Relaxed point defects in GaAlSbAs (R3m)

Each is one defect in a periodic cell, named by the atoms that it adds and removes. Nearby atoms may have rearranged, and its site needn't be the most stable one. Unless it was free, the lattice is the bulk crystal's, which may come from another functional.

One interstitial H atom (Al12As12Ga12HSb12, charge +1), loosely relaxed in HSE06:
49
Lattice="-8.3877 2.4213 -6.8504 -2.0969 -8.4746 -6.8504 -10.4846 1.2107 6.8504" pbc="T T T"
Al -10.486 -3.607 -10.501
Sb -12.581 -4.814 -9.526
Sb -8.393 -4.821 -9.534
Ga -16.775 -4.826 -6.87
Ga -12.675 -4.717 -6.898
Ga -8.297 -4.711 -6.907
Ga -10.477 -1.161 -6.878
As -14.672 -6.029 -6.108
As -6.279 -6.011 -6.113
As -16.77 -2.412 -6.114
As -12.571 -2.351 -6.097
As -8.354 -2.343 -6.123
As -10.482 1.246 -6.098
As -10.487 -5.643 -6.012
Al -6.294 -6.033 -3.655
Al -16.771 -2.416 -3.654
Al -8.382 -2.437 -3.672
Al -4.19 -2.41 -3.651
Al -14.675 -6.028 -3.647
Al -10.488 -6.031 -3.562
Al -12.594 -2.405 -3.637
Al -14.699 1.214 -3.628
Al -10.513 1.236 -3.637
Al -6.26 1.229 -3.639
Sb -8.376 -7.257 -2.669
Sb -14.679 -3.616 -2.66
Sb -10.489 -3.594 -2.652
Sb -6.284 -3.617 -2.672
Sb -2.098 -3.614 -2.666
Sb -16.771 -0.005 -2.651
Sb -12.592 0.015 -2.669
Sb -8.386 0.003 -2.729
Sb -4.179 0.007 -2.674
Ga -8.379 -0.526 -0.172
Ga -12.585 -7.256 -0.019
Ga -10.508 -3.677 -0.01
Ga -6.289 -3.655 -0.03
Ga -14.669 -3.604 -0.02
Ga -12.593 0.03 -0.033
Ga -4.172 0.047 -0.043
Ga -16.744 0.057 -0.008
H -8.392 1.446 0.17
As -12.595 -4.845 0.74
As -14.666 -1.182 0.742
As -16.763 2.464 0.75
As -10.533 -1.264 0.763
As -6.22 -1.248 0.758
Al -10.469 -1.213 3.229
Sb -10.497 1.216 4.18

One interstitial H atom (Al12As12Ga12HSb12, atomic moments summing to 0.5 μB), relaxed in HSE06:
49
Lattice="-8.3877 2.4213 -6.8504 -2.0969 -8.4746 -6.8504 -10.4846 1.2107 6.8504" pbc="T T T"
Al -10.493 -3.626 -10.499
Sb -12.58 -4.842 -9.514
Sb -8.383 -4.83 -9.545
Ga -16.747 -4.825 -6.885
Ga -12.637 -4.722 -6.875
Ga -8.289 -4.71 -6.914
Ga -10.492 -1.191 -6.876
As -14.653 -6.051 -6.121
As -6.275 -6.029 -6.124
As -16.775 -2.41 -6.13
As -12.609 -2.351 -6.106
As -8.338 -2.344 -6.145
As -10.491 1.224 -6.115
As -10.437 -5.488 -5.95
Al -14.669 -6.039 -3.659
Al -6.28 -6.045 -3.663
Al -16.768 -2.413 -3.671
Al -8.385 -2.436 -3.693
Al -4.195 -2.419 -3.664
Al -14.684 1.22 -3.669
Al -6.275 1.215 -3.655
Al -10.469 -5.955 -3.556
Al -12.597 -2.399 -3.644
Al -10.479 1.206 -3.648
Sb -8.378 -7.252 -2.683
Sb -14.679 -3.623 -2.665
Sb -6.29 -3.625 -2.684
Sb -2.1 -3.623 -2.669
Sb -16.761 0.003 -2.67
Sb -12.589 0.024 -2.672
Sb -8.369 -0.027 -2.726
Sb -4.179 0.002 -2.686
Sb -10.491 -3.552 -2.611
Ga -8.43 -0.314 -0.1
Ga -10.538 -3.671 0.016
Ga -14.669 -3.627 -0.021
Ga -6.298 -3.626 -0.036
Ga -12.585 -0.011 -0.028
Ga -4.191 0.011 -0.045
Ga -16.74 0.073 -0.022
H -8.467 1.338 0.383
As -12.603 -4.883 0.742
As -14.676 -1.195 0.727
As -6.239 -1.243 0.726
As -16.741 2.478 0.733
As -10.549 -1.299 0.764
Al -10.477 -1.212 3.215
Sb -10.469 1.226 4.159
Ga -10.491 1.195 6.817

One interstitial H atom (Al12As12Ga12HSb12, charge -1), relaxed in HSE06:
49
Lattice="-8.3877 2.4213 -6.8504 -2.0969 -8.4746 -6.8504 -10.4846 1.2107 6.8504" pbc="T T T"
Al -10.576 -3.66 -10.468
Sb -8.444 -4.878 -9.562
Sb -12.8 -4.715 -9.613
Ga -12.556 -4.821 -6.97
Ga -8.359 -4.829 -6.916
Ga -10.433 -1.178 -6.851
Ga -16.753 -4.825 -6.825
Ga -14.588 -1.16 -6.732
As -6.244 -6.012 -6.165
As -8.327 -2.406 -6.164
As -14.636 -6.022 -6.099
As -10.463 -6.044 -6.146
As -16.721 -2.391 -6.075
As -12.502 -2.42 -6.062
As -10.443 1.232 -6.054
H -8.112 -4.686 -4.301
Al -6.668 -5.712 -3.756
Al -8.278 -2.926 -3.755
Al -10.51 -6.069 -3.661
Al -14.659 -6.007 -3.64
Al -16.802 -2.437 -3.62
Al -12.517 -2.389 -3.606
Al -4.07 -2.352 -3.623
Al -6.359 1.141 -3.617
Al -14.615 1.247 -3.605
Al -10.371 1.273 -3.565
Sb -8.384 -0.258 -2.762
Sb -2.025 -3.652 -2.659
Sb -14.648 -3.584 -2.674
Sb -16.716 0.001 -2.67
Sb -12.505 0.041 -2.659
Sb -4.173 0.069 -2.658
Sb -8.434 -7.249 -2.606
Sb -10.494 -3.682 -2.604
Sb -6.086 -3.517 -2.488
Ga -8.354 0.007 -0.12
Ga -12.565 -7.258 -0.018
Ga -14.631 -3.617 -0.028
Ga -10.457 -3.624 0.027
Ga -16.736 0.028 -0.025
Ga -12.548 0.018 -0.009
Ga -4.137 0.024 0
As -12.557 -4.832 0.767
As -14.638 -1.19 0.761
As -10.436 -1.191 0.751
As -6.249 -1.145 0.789
As -16.752 2.432 0.767
Al -10.432 -1.222 3.209
Sb -10.502 1.197 4.178
